Relaxed surfaces of RbCuTe (P4/nmm)

Miller indices refer to the conventional cell with roughly a = 4.7 Å, c = 8.2 Å. A slab's termination, or an adsorbate's site, needn't be the most stable one. Unless it was free, the lattice is the bulk crystal's, which may come from another functional.

A (001) slab (4 Cu, 4 Rb and 4 Te atoms), relaxed in r2SCAN+rVV10:
12
Lattice="4.6415 0 0 0 4.6415 0 0 0 29.2106" pbc="T T F"
Rb 3.481 3.481 7.934
Te 1.16 1.16 9.208
Cu 3.481 1.16 10.614
Cu 1.16 3.481 10.614
Te 3.481 3.481 12.027
Rb 1.16 1.16 13.304
Rb 3.481 3.481 15.907
Te 1.16 1.16 17.183
Cu 3.481 1.16 18.596
Cu 1.16 3.481 18.596
Te 3.481 3.481 20.003
Rb 1.16 1.16 21.277

A (110) slab (20 Cu, 20 Rb and 20 Te atoms), relaxed in r2SCAN+rVV10 with the first 32 atoms held:
60
Lattice="7.95 0 0 0 13.1282 0 0 0 32.3102" pbc="T T F"
Te 1.406 0 12.873
Rb 5.27 0 12.873
Rb 2.68 3.282 12.873
Te 6.544 3.282 12.873
Te 1.406 6.564 12.873
Rb 5.27 6.564 12.873
Rb 2.68 9.846 12.873
Te 6.544 9.846 12.873
Cu 0 1.641 14.514
Cu 0 4.923 14.514
Cu 0 8.205 14.514
Cu 0 11.487 14.514
Rb 2.68 0 16.155
Te 6.544 0 16.155
Te 1.406 3.282 16.155
Rb 5.27 3.282 16.155
Rb 2.68 6.564 16.155
Te 6.544 6.564 16.155
Te 1.406 9.846 16.155
Rb 5.27 9.846 16.155
Cu 0 1.641 17.796
Cu 0 4.923 17.796
Cu 0 8.205 17.796
Cu 0 11.487 17.796
Te 1.406 0 19.437
Rb 5.27 0 19.437
Rb 2.68 3.282 19.437
Te 6.544 3.282 19.437
Te 1.406 6.564 19.437
Rb 5.27 6.564 19.437
Rb 2.68 9.846 19.437
Te 6.544 9.846 19.437
Te 6.077 0.001 8.128
Rb 2.082 6.565 9.015
Rb 5.379 3.435 9.124
Rb 5.376 9.696 9.126
Cu 7.861 1.293 9.154
Cu 7.862 11.836 9.153
Rb 2.862 0.001 9.457
Te 1.406 3.202 9.61
Te 1.409 9.929 9.607
Te 6.53 6.566 9.704
Cu 7.905 4.919 11.241
Cu 7.904 8.215 11.24
Cu 0.231 1.879 11.547
Cu 0.232 11.246 11.545
Cu 7.719 1.403 20.764
Cu 7.718 5.164 20.765
Cu 0.046 8.196 21.071
Cu 0.045 11.491 21.069
Te 1.42 9.845 22.606
Te 6.544 0.081 22.7
Te 6.541 6.482 22.703
Rb 5.088 3.281 22.854
Cu 0.089 1.989 23.156
Cu 0.088 4.574 23.157
Rb 2.574 6.714 23.184
Rb 2.571 12.976 23.186
Rb 5.868 9.846 23.296
Te 1.873 3.281 24.182

A (001) slab (6 Cu, 6 Rb and 6 Te atoms), relaxed in r2SCAN+rVV10 with the first 6 atoms held:
18
Lattice="4.6415 0 0 0 4.6415 0 0 0 37.1606" pbc="T T F"
Rb 3.481 3.481 15.9
Te 1.16 1.16 17.174
Cu 3.481 1.16 18.58
Cu 1.16 3.481 18.58
Te 3.481 3.481 19.987
Rb 1.16 1.16 21.261
Rb 3.481 3.481 7.934
Te 1.16 1.16 9.208
Cu 3.481 1.16 10.614
Cu 1.16 3.481 10.614
Te 3.481 3.481 12.027
Rb 1.16 1.16 13.304
Rb 3.481 3.481 23.857
Te 1.16 1.16 25.133
Cu 3.481 1.16 26.546
Cu 1.16 3.481 26.546
Te 3.481 3.481 27.953
Rb 1.16 1.16 29.227
